Relaxed structures: Fm-3m PbSe(100) on F-43m InP(100)

2 cells of PbSe(100) on 2 of InP(100), with [010] along [001]; the film is strained by −4.2% and −4.2% in the plane and +1.1% along its normal. The learned potential PET-MAD placed the film on the substrate, for up to three pairs of terminations. DFT then relaxed up to 6 Å on each side of the interface, with the rest of the substrate held and the rest of the film rigid, and the same atoms of each slab alone.

The interface (16 In, 16 P, 16 Pb and 16 Se atoms), relaxed in r2SCAN+rVV10:
64
Lattice="4.162 4.162 0 -4.162 4.162 0 0 0 60.48" pbc="T T F"
In -0.001 0.005 7.452
P 0.001 2.387 7.66
P 0.001 5.946 7.657
In -2.08 6.242 9.212
In 2.078 6.242 9.213
P -2.088 4.161 10.701
P 2.088 4.16 10.701
In 0 0 12.164
In 0 4.162 12.164
P 0 2.081 13.636
P 0 6.243 13.636
In -2.081 2.081 15.107
In 2.081 2.081 15.107
P -2.081 4.162 16.579
P 2.081 4.162 16.579
In 0 0 18.05
In 0 4.162 18.05
P 0 2.081 19.522
P 0 6.243 19.522
In -2.081 2.081 20.993
In 2.081 2.081 20.993
P -2.081 4.162 22.465
P 2.081 4.162 22.465
In 0 0 23.936
In 0 4.162 23.936
P 0 2.094 25.411
P 0 6.23 25.411
In -2.081 2.082 26.889
In 2.081 2.082 26.889
P -2.377 4.163 28.388
P 2.376 4.163 28.389
In 0 4.163 29.003
Se -0.001 2.333 31.242
Se -0.001 5.996 31.242
Pb -2.363 4.165 31.348
Pb 2.361 4.165 31.35
Pb -0.003 2.161 34.446
Pb -0.003 6.169 34.446
Se -2.134 4.165 34.496
Se 2.128 4.165 34.496
Se -0.002 2.084 37.551
Pb -2.083 4.165 37.551
Pb 2.079 4.165 37.551
Se -0.002 6.246 37.551
Pb -0.002 2.084 40.657
Se -2.083 4.165 40.657
Se 2.079 4.165 40.657
Pb -0.002 6.246 40.657
Se -0.002 2.084 43.763
Pb -2.083 4.165 43.763
Pb 2.079 4.165 43.763
Se -0.002 6.246 43.763
Pb -0.002 2.084 46.869
Se -2.083 4.165 46.869
Se 2.079 4.165 46.869
Pb -0.002 6.246 46.869
Se 0 2.082 50.085
Pb -2.082 4.164 50.071
Pb 2.08 4.164 50.071
Se 0 6.244 50.085
Pb -0.007 2.091 53.027
Se -2.086 4.174 53.006
Se 2.076 4.174 53.006
Pb -0.007 6.253 53.027

The strained slab of Fm-3m PbSe(100) alone (16 Pb and 16 Se atoms), relaxed in r2SCAN+rVV10:
32
Lattice="4.162 4.162 0 -4.162 4.162 0 0 0 35.84" pbc="T T F"
Se 0 2.084 7.111
Pb -2.083 4.164 7.149
Pb 2.081 4.165 7.149
Se -0.001 6.243 7.111
Pb -0.002 2.085 10.081
Se -2.082 4.167 10.103
Se 2.079 4.167 10.103
Pb -0.002 6.248 10.08
Se 0 2.084 13.263
Pb -2.081 4.165 13.263
Pb 2.081 4.165 13.263
Se 0 6.246 13.263
Pb 0 2.084 16.369
Se -2.081 4.165 16.369
Se 2.081 4.165 16.369
Pb 0 6.246 16.369
Se 0 2.084 19.475
Pb -2.081 4.165 19.475
Pb 2.081 4.165 19.475
Se 0 6.246 19.475
Pb 0 2.084 22.581
Se -2.081 4.165 22.581
Se 2.081 4.165 22.581
Pb 0 6.246 22.581
Se 0.002 2.082 25.797
Pb -2.08 4.163 25.783
Pb 2.082 4.163 25.783
Se 0.002 6.244 25.797
Pb -0.006 2.091 28.739
Se -2.084 4.173 28.718
Se 2.078 4.173 28.718
Pb -0.006 6.253 28.739

The interface (16 In, 16 P, 16 Pb and 16 Se atoms), relaxed in r2SCAN+rVV10:
64
Lattice="4.162 4.162 0 -4.162 4.162 0 0 0 61.44" pbc="T T F"
P 0.004 6.188 6.657
In -1.606 6.25 8.479
In 1.603 6.253 8.489
P -2.086 4.17 9.89
P 2.081 4.167 9.887
In -0.003 0.025 11.386
In -0.002 4.137 11.382
P 0 2.081 12.85
P 0 6.243 12.85
In -2.081 2.081 14.322
In 2.081 2.081 14.322
P -2.081 4.162 15.793
P 2.081 4.162 15.793
In 0 0 17.265
In 0 4.162 17.265
P 0 2.081 18.736
P 0 6.243 18.736
In -2.081 2.081 20.208
In 2.081 2.081 20.208
P -2.081 4.162 21.679
P 2.081 4.162 21.679
In 0 0 23.151
In 0 4.162 23.151
P 0 2.081 24.622
P 0 6.243 24.622
In 2.083 2.083 26.111
In 2.082 6.239 26.082
P -2.06 4.141 27.57
P 1.996 4.182 27.586
In -0.033 0.302 28.885
In -0.049 4.195 29.203
P 0.302 2.086 30.556
Pb -1.312 6.138 31.897
Pb -0.792 1.998 33.128
Se -2.843 4.03 33.063
Se 1.329 4.123 33.113
Pb -2.721 4.109 36.005
Pb 1.449 4.076 36.034
Se -0.635 2.014 36.318
Se -0.627 6.172 36.29
Pb -0.637 2.007 39.295
Se -2.718 4.088 39.295
Se 1.444 4.088 39.295
Pb -0.637 6.169 39.295
Se -0.637 2.007 42.401
Pb -2.718 4.088 42.401
Pb 1.444 4.088 42.401
Se -0.637 6.169 42.401
Pb -0.637 2.007 45.507
Se -2.718 4.088 45.507
Se 1.444 4.088 45.507
Pb -0.637 6.169 45.507
Se -0.637 2.007 48.613
Pb -2.718 4.088 48.613
Pb 1.444 4.088 48.613
Se -0.637 6.169 48.613
Pb -0.636 2.005 51.815
Se -2.716 4.086 51.829
Se 1.446 4.086 51.829
Pb -0.636 6.167 51.815
Se -0.64 2.015 54.75
Pb -2.724 4.094 54.771
Pb 1.438 4.094 54.771
Se -0.64 6.177 54.75
